Relaxed structures from a DFT study of these cases:
- H2O adsorbed on a full inhibitor layer of hexamethyldisilazane (bound by SiMe3(NHSiMe3) → Si2C6H18N* + ½ H2; 2.0 per nm²) on bare W(110)
- the reaction C6H18NSi2* + H2O → SiMe3(NHSiMe3) + OH* at a full inhibitor layer of hexamethyldisilazane (bound by SiMe3(NHSiMe3) → Si2C6H18N* + ½ H2; 2.0 per nm²) on bare W(110)

They can include metastable forms and reference structures, such as a clean host or a free molecule. Learned potentials proposed many of the starting structures, and made any amorphous part.

A slab (C18H56N3OSi6W84), relaxed in r2SCAN+rVV10 with the first 42 atoms held:
168
Lattice="12.9382 0 0 -5.9863 11.47 0 0 0 27.5" pbc="T T F"
W 3.862 0.273 6
W 11.586 0.819 6
W 6.373 1.365 6
W 1.159 1.912 6
W 8.883 2.458 6
W 3.669 3.004 6
W -1.545 3.55 6
W 6.179 4.096 6
W 0.965 4.643 6
W 8.69 5.189 6
W 3.476 5.735 6
W -1.738 6.281 6
W 5.986 6.827 6
W 0.772 7.374 6
W 8.497 7.92 6
W 3.283 8.466 6
W -1.931 9.012 6
W 5.793 9.558 6
W 0.579 10.104 6
W -4.635 10.651 6
W 3.09 11.197 6
W 0 0 8.235
W 7.724 0.546 8.235
W 2.51 1.092 8.235
W 10.235 1.639 8.235
W 5.021 2.185 8.235
W -0.193 2.731 8.235
W 7.531 3.277 8.235
W 2.317 3.823 8.235
W 10.042 4.37 8.235
W 4.828 4.916 8.235
W -0.386 5.462 8.235
W 7.338 6.008 8.235
W 2.124 6.554 8.235
W -3.09 7.101 8.235
W 4.635 7.647 8.235
W -0.579 8.193 8.235
W 7.145 8.739 8.235
W 1.931 9.285 8.235
W -3.283 9.832 8.235
W 4.441 10.378 8.235
W -0.772 10.924 8.235
W 3.469 5.745 10.446
W 0.78 7.366 10.442
W -4.629 10.649 10.446
W 3.868 0.274 10.475
W 11.582 0.805 10.484
W 6.373 1.365 10.481
W 1.162 1.901 10.466
W 8.865 2.46 10.467
W 3.669 3.002 10.477
W -1.564 3.539 10.48
W 6.178 4.094 10.47
W 0.96 4.638 10.457
W 8.699 5.2 10.492
W -1.736 6.281 10.489
W 5.982 6.827 10.476
W 8.499 7.923 10.483
W 3.292 8.487 10.484
W -1.945 9.001 10.478
W 5.798 9.56 10.472
W 0.583 10.104 10.474
W 3.093 11.216 10.508
W -0.161 2.798 12.638
W 7.524 3.307 12.616
W 2.311 3.848 12.598
W 10.042 4.376 12.646
W 4.843 4.903 12.648
W -0.405 5.472 12.639
W 7.352 6.055 12.63
W 2.122 6.547 12.583
W 4.659 7.623 12.627
W -0.596 8.172 12.606
W 7.158 8.751 12.634
W 1.917 9.278 12.617
W -3.273 9.817 12.635
W -0.767 10.973 12.631
W 6.963 11.44 12.6
W 7.703 0.525 12.691
W 2.533 1.139 12.707
W 10.255 1.61 12.739
W 4.995 2.198 12.696
W -3.133 7.064 12.83
W 4.413 10.304 12.813
C 12.087 1.317 14.084
C -1.629 9.614 14.266
H -0.447 2.362 14.487
C 5.624 3.427 14.477
H -0.859 8.75 14.477
H 5.366 4.557 14.578
H 6.726 3.467 14.732
H -1.045 10.5 14.673
H 6.977 0.467 14.881
O 2.254 1.169 14.933
Si 9.623 0.679 15.014
H 1.285 1.124 14.968
H 1.292 9.596 14.963
H 12.093 0.815 15.054
H -1.907 6.874 15.138
H 4.992 7.425 15.148
N 4.236 10.392 15.06
H 3.07 4.24 15.211
N -2.852 7.267 15.232
H 2.503 2.081 15.281
H 10.497 4.373 15.291
H 5.229 10.404 15.307
H 6.879 5.84 15.426
H -5.027 9.804 15.416
C 7.812 0.706 15.572
H 0.062 4.451 15.695
H 7.209 7.537 15.698
H 1.348 8.019 15.749
Si -2.668 8.976 15.705
H 4.436 0.545 15.838
H 8.911 3.796 15.777
H 3.526 6.736 15.829
H 7.65 1.741 15.887
C 1.65 9.06 15.858
N 3.132 3.572 15.995
H 1.01 5.894 15.984
C 4.28 7.511 15.981
Si 4.789 2.989 16.134
C 9.728 4.457 16.074
C 7.372 6.54 16.108
Si 3.485 9.189 16.141
C -4.28 9.768 16.212
Si 9.177 6.208 16.337
H 7.662 0.065 16.444
H 11.032 2.248 16.442
C 0.605 5.002 16.47
H -4.054 10.795 16.511
C 10.427 1.362 16.622
C 4.713 1.202 16.66
H 1.101 9.491 16.698
H 4.842 7.273 16.887
H 10.164 4.07 16.997
H 11.076 0.608 17.078
H 5.669 0.881 17.072
H 0.653 1.835 17.146
H 6.863 6.479 17.072
H -4.685 9.244 17.083
Si 1.951 3.965 17.24
H -0.107 5.322 17.238
H -0.808 8.307 17.235
C -1.573 9.087 17.23
H -1.065 10.053 17.247
H 3.957 1.096 17.444
H 9.666 1.62 17.363
H 6.796 3.751 17.386
C 5.714 3.861 17.515
H 5.487 4.926 17.55
C 1.203 2.386 17.914
C 3.771 9.737 17.912
C -3.392 6.569 18.145
H 4.837 9.817 18.145
H -2.147 9.003 18.153
H 3.302 10.692 18.155
H 1.948 1.712 18.342
H 3.17 5.84 18.328
H -2.329 6.507 18.389
H 5.456 3.428 18.485
H -3.769 7.529 18.499
H 3.351 8.979 18.582
H 0.488 2.628 18.706
C 2.686 4.922 18.671
H 9.033 5.79 18.718
H 3.424 4.347 19.233
H 1.889 5.205 19.364

A slab (C18H56N3OSi6W84), relaxed in r2SCAN+rVV10 with the first 42 atoms held:
168
Lattice="12.9382 0 0 -5.9863 11.47 0 0 0 27.5" pbc="T T F"
W 3.862 0.273 6
W 11.586 0.819 6
W 6.373 1.365 6
W 1.159 1.912 6
W 8.883 2.458 6
W 3.669 3.004 6
W -1.545 3.55 6
W 6.179 4.096 6
W 0.965 4.643 6
W 8.69 5.189 6
W 3.476 5.735 6
W -1.738 6.281 6
W 5.986 6.827 6
W 0.772 7.374 6
W 8.497 7.92 6
W 3.283 8.466 6
W -1.931 9.012 6
W 5.793 9.558 6
W 0.579 10.104 6
W -4.635 10.651 6
W 3.09 11.197 6
W 0 0 8.235
W 7.724 0.546 8.235
W 2.51 1.092 8.235
W 10.235 1.639 8.235
W 5.021 2.185 8.235
W -0.193 2.731 8.235
W 7.531 3.277 8.235
W 2.317 3.823 8.235
W 10.042 4.37 8.235
W 4.828 4.916 8.235
W -0.386 5.462 8.235
W 7.338 6.008 8.235
W 2.124 6.554 8.235
W -3.09 7.101 8.235
W 4.635 7.647 8.235
W -0.579 8.193 8.235
W 7.145 8.739 8.235
W 1.931 9.285 8.235
W -3.283 9.832 8.235
W 4.441 10.378 8.235
W -0.772 10.924 8.235
W 3.469 5.745 10.445
W 0.78 7.366 10.441
W -4.628 10.649 10.446
W 3.868 0.274 10.475
W 11.582 0.805 10.485
W 6.373 1.365 10.482
W 1.162 1.901 10.466
W 8.866 2.46 10.468
W 3.669 3.003 10.477
W -1.564 3.539 10.48
W 6.177 4.094 10.471
W 0.96 4.637 10.456
W 8.699 5.199 10.492
W -1.736 6.281 10.488
W 5.982 6.827 10.476
W 8.499 7.922 10.483
W 3.293 8.488 10.484
W -1.945 9.001 10.478
W 5.798 9.56 10.473
W 0.583 10.104 10.474
W 3.093 11.216 10.509
W -0.162 2.797 12.637
W 7.525 3.307 12.618
W 2.31 3.847 12.597
W 10.041 4.375 12.646
W 4.843 4.904 12.648
W -0.404 5.472 12.638
W 7.352 6.054 12.631
W 2.123 6.545 12.58
W 4.661 7.622 12.627
W -0.597 8.17 12.603
W 7.159 8.752 12.634
W 1.919 9.279 12.617
W -3.272 9.818 12.635
W -0.767 10.973 12.631
W 6.961 11.44 12.602
W 7.703 0.525 12.692
W 2.533 1.141 12.707
W 10.255 1.61 12.741
W 4.995 2.2 12.698
W -3.132 7.064 12.824
W 4.413 10.304 12.815
C 12.091 1.316 14.088
C -1.626 9.611 14.264
H -0.443 2.362 14.486
C 5.62 3.43 14.482
H -0.856 8.743 14.473
H 5.361 4.559 14.581
H 6.721 3.47 14.74
H -1.039 10.494 14.673
H 6.975 0.461 14.877
O 2.242 1.17 14.931
H 1.307 9.601 14.924
Si 9.622 0.68 15.017
H 1.273 1.123 14.962
H 12.087 0.824 15.062
H -1.903 6.87 15.128
N 4.239 10.395 15.061
H 3.065 4.244 15.208
H 10.456 4.345 15.228
N -2.849 7.261 15.229
H 5.015 7.445 15.153
H 2.489 2.083 15.277
H 5.231 10.407 15.31
H 6.908 5.854 15.361
H -5.027 9.785 15.421
C 7.809 0.7 15.572
H 0.04 4.434 15.683
H 1.358 8.007 15.681
Si -2.663 8.97 15.703
H 4.427 0.548 15.804
H 3.555 6.736 15.827
H 7.202 7.53 15.778
C 1.655 9.047 15.814
H 7.642 1.732 15.891
H 8.928 3.762 15.876
N 3.121 3.575 15.991
H 0.984 5.881 15.958
C 4.299 7.521 15.984
Si 4.776 2.984 16.132
C 9.754 4.448 16.07
C 7.38 6.505 16.103
Si 3.482 9.188 16.133
C -4.273 9.761 16.212
Si 9.187 6.194 16.331
H 7.657 0.054 16.44
H 11.042 2.234 16.458
C 0.584 4.991 16.451
H -4.05 10.793 16.498
C 4.698 1.192 16.637
C 10.422 1.357 16.631
H 1.087 9.462 16.65
H 4.86 7.286 16.892
H 5.653 0.867 17.05
H 10.28 4.102 16.962
H 11.054 0.593 17.092
H 6.863 6.353 17.051
H -4.669 9.245 17.092
H 0.658 1.828 17.154
Si 1.936 3.97 17.231
H -0.128 5.316 17.218
H -0.797 8.304 17.227
C -1.567 9.08 17.227
H -1.065 10.049 17.247
H 3.938 1.073 17.415
H 9.657 1.626 17.365
H 6.769 3.725 17.423
C 5.686 3.836 17.536
H 5.459 4.901 17.584
C 1.204 2.389 17.916
C 3.718 9.74 17.91
C -3.384 6.556 18.139
H 3.236 10.693 18.136
H -2.138 8.989 18.151
H 4.774 9.827 18.179
H 1.958 1.725 18.344
H 3.142 5.864 18.302
H -2.321 6.506 18.382
H 5.411 3.388 18.494
H -3.772 7.512 18.495
H 3.279 8.981 18.566
H 0.49 2.627 18.71
C 2.65 4.954 18.655
H 9.05 5.771 18.714
H 3.373 4.391 19.247
H 1.839 5.254 19.324

A slab (C18H54N3Si6W84), relaxed in r2SCAN+rVV10 with the first 42 atoms held:
165
Lattice="12.9382 0 0 -5.9863 11.47 0 0 0 27.5" pbc="T T F"
W 3.862 0.273 6
W 11.586 0.819 6
W 6.373 1.365 6
W 1.159 1.912 6
W 8.883 2.458 6
W 3.669 3.004 6
W -1.545 3.55 6
W 6.179 4.096 6
W 0.965 4.643 6
W 8.69 5.189 6
W 3.476 5.735 6
W -1.738 6.281 6
W 5.986 6.827 6
W 0.772 7.374 6
W 8.497 7.92 6
W 3.283 8.466 6
W -1.931 9.012 6
W 5.793 9.558 6
W 0.579 10.104 6
W -4.635 10.651 6
W 3.09 11.197 6
W 0 0 8.235
W 7.724 0.546 8.235
W 2.51 1.092 8.235
W 10.235 1.639 8.235
W 5.021 2.185 8.235
W -0.193 2.731 8.235
W 7.531 3.277 8.235
W 2.317 3.823 8.235
W 10.042 4.37 8.235
W 4.828 4.916 8.235
W -0.386 5.462 8.235
W 7.338 6.008 8.235
W 2.124 6.554 8.235
W -3.09 7.101 8.235
W 4.635 7.647 8.235
W -0.579 8.193 8.235
W 7.145 8.739 8.235
W 1.931 9.285 8.235
W -3.283 9.832 8.235
W 4.441 10.378 8.235
W -0.772 10.924 8.235
W 0.776 7.36 10.443
W -4.643 10.638 10.437
W 3.861 0.275 10.47
W 11.583 0.806 10.489
W 6.372 1.361 10.474
W 1.169 1.916 10.478
W 8.864 2.457 10.466
W 3.668 3.017 10.476
W -1.56 3.542 10.48
W 6.182 4.093 10.463
W 0.961 4.635 10.476
W 8.702 5.201 10.484
W 3.459 5.732 10.456
W -1.734 6.281 10.492
W 5.983 6.833 10.469
W 8.501 7.923 10.485
W 3.294 8.487 10.479
W -1.944 8.998 10.475
W 5.795 9.562 10.481
W 0.582 10.104 10.473
W 3.095 11.215 10.511
W 2.555 1.124 12.602
W -0.144 2.779 12.642
W 7.54 3.299 12.603
W 10.036 4.376 12.628
W 4.878 4.918 12.598
W 7.363 6.054 12.631
W 2.115 6.556 12.56
W 4.66 7.62 12.632
W -0.599 8.186 12.61
W 7.157 8.743 12.635
W 1.911 9.28 12.608
W -3.279 9.831 12.638
W -0.771 10.976 12.628
W -5.942 11.439 12.619
W 7.701 0.523 12.705
W 10.251 1.617 12.742
W 5.001 2.197 12.672
W -0.401 5.471 12.664
W 2.323 3.817 12.769
W -3.136 7.068 12.821
W 4.403 10.306 12.812
C 12.035 1.339 14.069
C -1.661 9.616 14.262
C 5.504 3.476 14.44
H -0.437 2.346 14.483
H 5.351 4.624 14.534
H -0.903 8.744 14.49
H -1.088 10.497 14.685
H 6.904 0.433 14.861
H 6.526 3.414 14.879
Si 9.554 0.671 15.003
H 12.131 0.784 15.005
H 3.141 4.939 15.006
H -0.522 4.746 15.125
N 4.199 10.405 15.067
H 10.175 4.201 15.192
H 0.52 6.183 15.237
H 6.947 6.214 15.195
H -1.955 6.893 15.165
N -2.907 7.265 15.246
H 5.229 7.674 15.218
H 1.244 9.432 15.179
H 3.096 0.812 15.294
N 2.785 4.024 15.312
H 3.636 6.937 15.257
H 5.194 10.455 15.308
H 7.683 9.281 15.423
C 7.73 0.693 15.557
Si 4.209 3.033 15.742
Si -2.779 8.997 15.656
C 0.119 5.331 15.802
C 4.328 7.556 15.835
H 7.555 1.729 15.859
H 4.7 0.684 16.009
C 3.765 1.249 16.042
H -4.483 10.765 15.956
H 1.414 7.974 16.147
C 1.683 9.032 16.103
C -4.472 9.68 16.074
C 9.747 4.446 16.172
C 7.333 6.347 16.214
Si 3.538 9.196 16.197
H 0.807 1.919 16.341
H 8.914 3.756 16.327
H 7.586 0.056 16.432
H 10.924 2.269 16.404
Si 9.164 6.192 16.377
Si 1.503 4.303 16.513
C 10.356 1.367 16.599
H -0.502 5.724 16.616
H 6.987 7.319 16.565
H 4.622 7.006 16.732
H 6.872 5.582 16.844
H 10.505 4.22 16.926
H 1.197 9.535 16.941
H 11.046 0.634 17.026
H 3.329 1.119 17.036
C 0.905 2.653 17.144
H -4.703 9.443 17.119
H -0.904 8.507 17.222
C -1.729 9.224 17.204
H -1.288 10.223 17.206
H 9.606 1.592 17.362
C 4.937 3.571 17.396
H 5.934 3.129 17.498
H 5.042 4.654 17.479
H -0.073 2.767 17.617
H 2.494 6.292 17.643
H 1.584 2.245 17.897
C 3.998 9.698 17.942
C 2.103 5.325 17.969
H -2.294 9.111 18.129
H 5.079 9.807 18.067
H 4.343 3.222 18.244
C -3.403 6.61 18.171
H 3.53 10.633 18.253
H -2.335 6.629 18.399
H -3.839 7.553 18.505
H 2.868 4.841 18.574
H 1.245 5.528 18.619
H 3.668 8.914 18.63
H 9.088 5.815 18.777

A slab (C18H54N3Si6W84), relaxed in r2SCAN+rVV10 with the first 42 atoms held:
165
Lattice="12.9382 0 0 -5.9863 11.47 0 0 0 27.5" pbc="T T F"
W 3.862 0.273 6
W 11.586 0.819 6
W 6.373 1.365 6
W 1.159 1.912 6
W 8.883 2.458 6
W 3.669 3.004 6
W -1.545 3.55 6
W 6.179 4.096 6
W 0.965 4.643 6
W 8.69 5.189 6
W 3.476 5.735 6
W -1.738 6.281 6
W 5.986 6.827 6
W 0.772 7.374 6
W 8.497 7.92 6
W 3.283 8.466 6
W -1.931 9.012 6
W 5.793 9.558 6
W 0.579 10.104 6
W -4.635 10.651 6
W 3.09 11.197 6
W 0 0 8.235
W 7.724 0.546 8.235
W 2.51 1.092 8.235
W 10.235 1.639 8.235
W 5.021 2.185 8.235
W -0.193 2.731 8.235
W 7.531 3.277 8.235
W 2.317 3.823 8.235
W 10.042 4.37 8.235
W 4.828 4.916 8.235
W -0.386 5.462 8.235
W 7.338 6.008 8.235
W 2.124 6.554 8.235
W -3.09 7.101 8.235
W 4.635 7.647 8.235
W -0.579 8.193 8.235
W 7.145 8.739 8.235
W 1.931 9.285 8.235
W -3.283 9.832 8.235
W 4.441 10.378 8.235
W -0.772 10.924 8.235
W 3.863 0.272 10.475
W 11.586 0.804 10.491
W 6.372 1.36 10.468
W 1.169 1.91 10.48
W 8.857 2.448 10.466
W 3.668 3.017 10.482
W -1.554 3.546 10.473
W 6.174 4.092 10.47
W 0.959 4.641 10.474
W 8.693 5.188 10.459
W 3.46 5.729 10.466
W -1.735 6.279 10.469
W 5.982 6.833 10.468
W 0.769 7.368 10.461
W 8.509 7.927 10.478
W 3.294 8.485 10.474
W -1.915 9.007 10.453
W 5.799 9.567 10.487
W 0.59 10.116 10.469
W -4.628 10.63 10.468
W 3.1 11.211 10.513
W 2.564 1.153 12.609
W -0.148 2.781 12.632
W 7.562 3.298 12.596
W 10.022 4.388 12.609
W 4.892 4.922 12.635
W 7.381 6.03 12.636
W 2.136 6.563 12.569
W -3.091 7.097 12.629
W 4.664 7.623 12.633
W -0.614 8.22 12.593
W 1.908 9.27 12.613
W -0.811 10.938 12.592
W 0.023 0.006 12.668
W 7.702 0.548 12.737
W 10.239 1.638 12.726
W 5.008 2.211 12.683
W -0.396 5.476 12.691
W 7.136 8.707 12.654
W -3.307 9.826 12.691
W 2.296 3.835 12.77
W 4.399 10.305 12.796
C 11.985 1.397 14.101
C -4.769 9.825 14.442
H -0.444 2.416 14.458
C 5.32 3.449 14.535
H 5.268 4.601 14.61
H 7.304 9.092 14.639
H 6.746 0.224 14.663
H 0.397 6.157 14.725
H -5.203 10.821 14.735
Si 9.411 0.682 14.934
H 6.299 3.311 15.022
H -0.818 4.834 15.012
H 3.037 5.071 14.982
H 11.978 0.97 15.104
H 1.431 9.254 15.114
N 4.237 10.508 15.087
N 2.598 4.166 15.206
H 8.47 7.119 15.249
H 2.364 1.173 15.275
H 4.78 7.201 15.331
H 5.22 10.671 15.32
C 7.561 0.485 15.391
H 4.024 0.643 15.494
C -0.074 5.494 15.491
H 1.957 7.646 15.571
H -1.543 8.562 15.63
Si 3.919 3.076 15.73
H 7.261 1.44 15.826
C 3.274 1.336 15.869
H 8.247 4.543 15.878
C 1.954 8.687 15.899
Si -3.875 9.218 16.04
H -1.556 10.289 15.975
H 10.05 2.753 16.179
H -0.615 6.17 16.156
N 8.639 7.549 16.165
C 4.876 7.82 16.233
C -2.014 9.339 16.238
Si 3.7 9.263 16.246
H 1.485 11.177 16.152
H 0.437 2.155 16.343
Si 1.265 4.516 16.349
H 5.929 8.107 16.306
C 9.95 1.701 16.457
H 6.705 5.169 16.453
C 7.718 4.906 16.766
H 1.325 8.758 16.793
H 3.05 1.083 16.909
H 10.911 1.372 16.857
C 0.619 2.93 17.087
H 4.654 7.177 17.093
H -4.717 11.249 17.215
H 9.215 1.629 17.262
H -2.17 5.226 17.343
H -1.791 9.133 17.293
H 2.467 6.433 17.425
C -4.707 10.177 17.427
C 4.511 3.503 17.464
H 7.655 4.088 17.488
Si 8.589 6.4 17.457
H 7.194 9.849 17.539
H -0.327 3.139 17.594
H 4.779 4.554 17.59
H 5.41 2.912 17.669
H 1.311 2.53 17.832
C 1.87 5.586 17.766
C 3.764 10.024 17.957
C -2.663 5.865 18.08
H 3.044 10.835 18.082
H 3.772 3.241 18.225
H 4.755 10.423 18.192
H 0.998 5.993 18.287
H -2.004 6.712 18.285
H -4.212 10.037 18.391
H 2.462 5.03 18.492
H 6.671 7.465 18.651
H 3.533 9.259 18.705
C 7.659 7.092 18.929
H 10.176 5.288 19.004
H 8.2 7.91 19.41
H 7.523 6.309 19.681

A slab (C12H37N2OSi4W84), relaxed in r2SCAN+rVV10 with the first 42 atoms held:
140
Lattice="12.9382 0 0 -5.9863 11.47 0 0 0 27.5" pbc="T T F"
W 3.862 0.273 6
W 11.586 0.819 6
W 6.373 1.365 6
W 1.159 1.912 6
W 8.883 2.458 6
W 3.669 3.004 6
W -1.545 3.55 6
W 6.179 4.096 6
W 0.965 4.643 6
W 8.69 5.189 6
W 3.476 5.735 6
W -1.738 6.281 6
W 5.986 6.827 6
W 0.772 7.374 6
W 8.497 7.92 6
W 3.283 8.466 6
W -1.931 9.012 6
W 5.793 9.558 6
W 0.579 10.104 6
W -4.635 10.651 6
W 3.09 11.197 6
W 0 0 8.235
W 7.724 0.546 8.235
W 2.51 1.092 8.235
W 10.235 1.639 8.235
W 5.021 2.185 8.235
W -0.193 2.731 8.235
W 7.531 3.277 8.235
W 2.317 3.823 8.235
W 10.042 4.37 8.235
W 4.828 4.916 8.235
W -0.386 5.462 8.235
W 7.338 6.008 8.235
W 2.124 6.554 8.235
W -3.09 7.101 8.235
W 4.635 7.647 8.235
W -0.579 8.193 8.235
W 7.145 8.739 8.235
W 1.931 9.285 8.235
W -3.283 9.832 8.235
W 4.441 10.378 8.235
W -0.772 10.924 8.235
W 3.862 0.277 10.459
W 11.581 0.807 10.488
W 6.377 1.366 10.468
W 1.17 1.916 10.481
W 8.86 2.45 10.47
W 3.669 3.019 10.481
W -1.559 3.543 10.469
W 6.184 4.095 10.471
W 0.964 4.641 10.48
W 8.698 5.185 10.469
W 3.462 5.728 10.464
W -1.715 6.306 10.493
W 5.985 6.832 10.468
W 0.771 7.369 10.459
W 8.498 7.916 10.471
W 3.293 8.485 10.472
W -1.932 9.006 10.453
W 5.797 9.566 10.483
W 0.57 10.086 10.481
W -4.638 10.636 10.456
W 3.097 11.211 10.506
W 2.543 1.11 12.604
W 5.008 2.186 12.643
W -0.152 2.778 12.635
W 7.539 3.304 12.632
W 10.024 4.4 12.61
W 4.89 4.935 12.624
W -0.362 5.468 12.637
W 7.378 6.051 12.636
W 2.148 6.536 12.585
W -3.102 7.122 12.629
W 4.668 7.624 12.62
W 7.146 8.753 12.645
W 1.932 9.247 12.58
W -3.319 9.84 12.591
W -0.814 10.925 12.566
W -5.976 11.459 12.644
W 7.699 0.523 12.729
W 10.226 1.643 12.72
W 2.332 3.796 12.791
W 4.416 10.301 12.815
W -0.588 8.21 12.895
C 11.975 1.378 14.083
C 5.563 3.435 14.389
H -0.474 2.383 14.473
H 6.736 0.104 14.592
H 5.387 4.57 14.553
H 6.58 3.361 14.847
O -0.72 8.281 14.813
Si 9.376 0.662 14.918
H 12.008 0.893 15.06
H 3.182 4.869 15.07
H 0.543 5.889 15.107
N 4.272 10.538 15.108
H 5.27 10.732 15.231
N 2.819 3.925 15.264
H -0.636 4.589 15.301
H -0.119 7.74 15.338
C 7.542 0.32 15.35
H 2.928 0.784 15.355
H 1.686 8.914 15.378
H 5.575 7.614 15.523
H 2.575 7.413 15.56
H 4.611 0.468 15.712
Si 4.253 2.914 15.669
C 0.127 5.169 15.83
H 7.182 1.198 15.89
C 3.776 1.129 15.953
C 2.365 8.371 16.043
H 1.495 10.919 16.007
H 0.838 1.747 16.229
H 9.299 2.772 16.163
C 9.773 1.81 16.376
Si 3.948 9.311 16.363
H 10.838 1.992 16.51
Si 1.526 4.125 16.491
C 5.415 8.171 16.452
H -0.365 5.725 16.634
H 6.34 8.715 16.666
H 3.531 0.986 17.01
H 1.834 8.189 16.984
C 0.941 2.449 17.058
H 9.362 1.429 17.314
C 5.043 3.461 17.288
H 5.231 4.537 17.32
H 5.267 7.446 17.259
H 6.014 2.96 17.372
H -0.035 2.557 17.54
H 2.776 5.95 17.644
H 1.62 2.007 17.789
C 2.199 5.078 17.963
C 3.791 10.181 18.014
H 2.883 10.783 18.089
H 4.463 3.182 18.17
H 4.643 10.835 18.214
H 2.835 4.481 18.614
H 1.362 5.446 18.563
H 3.753 9.433 18.811

A slab (C12H37N2OSi4W84), relaxed in r2SCAN+rVV10 with the first 42 atoms held:
140
Lattice="12.9382 0 0 -5.9863 11.47 0 0 0 27.5" pbc="T T F"
W 3.862 0.273 6
W 11.586 0.819 6
W 6.373 1.366 6
W 1.159 1.912 6
W 8.883 2.458 6
W 3.669 3.004 6
W -1.545 3.55 6
W 6.18 4.096 6
W 0.966 4.643 6
W 8.69 5.189 6
W 3.476 5.735 6
W -1.738 6.281 6
W 5.986 6.827 6
W 0.772 7.374 6
W 8.497 7.92 6
W 3.283 8.466 6
W -1.931 9.012 6
W 5.793 9.558 6
W 0.579 10.104 6
W -4.635 10.651 6
W 3.09 11.197 6
W 0 0 8.235
W 7.724 0.546 8.235
W 2.51 1.092 8.235
W 10.235 1.639 8.235
W 5.021 2.185 8.235
W -0.193 2.731 8.235
W 7.531 3.277 8.235
W 2.317 3.823 8.235
W 10.042 4.37 8.235
W 4.828 4.916 8.235
W -0.386 5.462 8.235
W 7.338 6.008 8.235
W 2.124 6.554 8.235
W -3.09 7.1 8.235
W 4.635 7.647 8.235
W -0.579 8.193 8.235
W 7.145 8.739 8.235
W 1.931 9.285 8.235
W -3.283 9.832 8.235
W 4.442 10.378 8.235
W -0.772 10.924 8.235
W 3.863 0.286 10.462
W 11.586 0.808 10.484
W 6.368 1.36 10.476
W 1.171 1.919 10.479
W 8.858 2.452 10.467
W 3.668 3.018 10.481
W -1.556 3.546 10.475
W 6.18 4.091 10.471
W 0.965 4.64 10.478
W 8.694 5.183 10.471
W 3.46 5.726 10.465
W -1.725 6.287 10.479
W 5.982 6.831 10.467
W 0.767 7.361 10.462
W 8.5 7.914 10.461
W 3.293 8.485 10.471
W -1.923 9.008 10.48
W 5.797 9.566 10.48
W 0.578 10.107 10.484
W -4.637 10.637 10.452
W 3.101 11.216 10.498
W 2.546 1.109 12.606
W -0.148 2.78 12.632
W 7.536 3.3 12.634
W 10.02 4.406 12.613
W 4.889 4.933 12.618
W 7.383 6.052 12.627
W 2.135 6.546 12.585
W 4.673 7.616 12.623
W 7.14 8.74 12.649
W 1.973 9.257 12.567
W -3.367 9.836 12.581
W -5.974 11.462 12.642
W 7.713 0.528 12.735
W 10.229 1.644 12.71
W 5.006 2.166 12.65
W -0.382 5.486 12.663
W -3.092 7.142 12.651
W -0.612 8.192 12.695
W -0.776 10.925 12.655
W 2.329 3.804 12.79
W 4.426 10.309 12.811
C 11.975 1.382 14.077
O -0.64 9.573 14.347
C 5.551 3.443 14.391
H -0.49 2.391 14.471
H 5.391 4.584 14.539
H 6.752 0.138 14.581
H -1.478 9.428 14.81
Si 9.397 0.674 14.914
H 6.564 3.367 14.857
H 12.024 0.88 15.045
H 3.18 4.917 15.029
H -0.533 4.686 15.075
N 4.265 10.535 15.099
N 2.801 3.98 15.231
C 7.561 0.352 15.335
H 5.262 10.705 15.257
H 2.923 0.821 15.376
H 0.399 6.181 15.362
H 1.541 8.942 15.359
H 2.465 7.453 15.461
H 5.363 7.469 15.49
Si 4.227 2.968 15.672
H 4.607 0.54 15.779
C 0.073 5.237 15.811
H 7.207 1.24 15.864
C 3.752 1.188 15.988
C 2.262 8.397 15.976
H 1.496 10.956 15.996
H 0.816 1.839 16.239
H 9.341 2.776 16.17
Si 3.866 9.289 16.316
C 9.806 1.807 16.378
C 5.285 8.086 16.392
H 10.873 1.982 16.509
Si 1.503 4.226 16.45
H 6.247 8.591 16.517
H -0.594 5.486 16.644
H 1.758 8.17 16.921
H 3.486 1.065 17.042
C 0.92 2.559 17.053
H 5.15 7.415 17.248
H 9.393 1.423 17.314
C 5 3.549 17.287
H 5.193 4.624 17.295
H 5.966 3.045 17.394
H -0.055 2.675 17.534
H 2.837 6.021 17.561
H 1.6 2.134 17.793
C 2.19 5.208 17.898
C 3.736 10.131 17.985
H 2.85 10.762 18.071
H 4.408 3.296 18.168
H 4.611 10.749 18.202
H 1.36 5.661 18.448
H 2.76 4.601 18.6
H 3.669 9.367 18.765
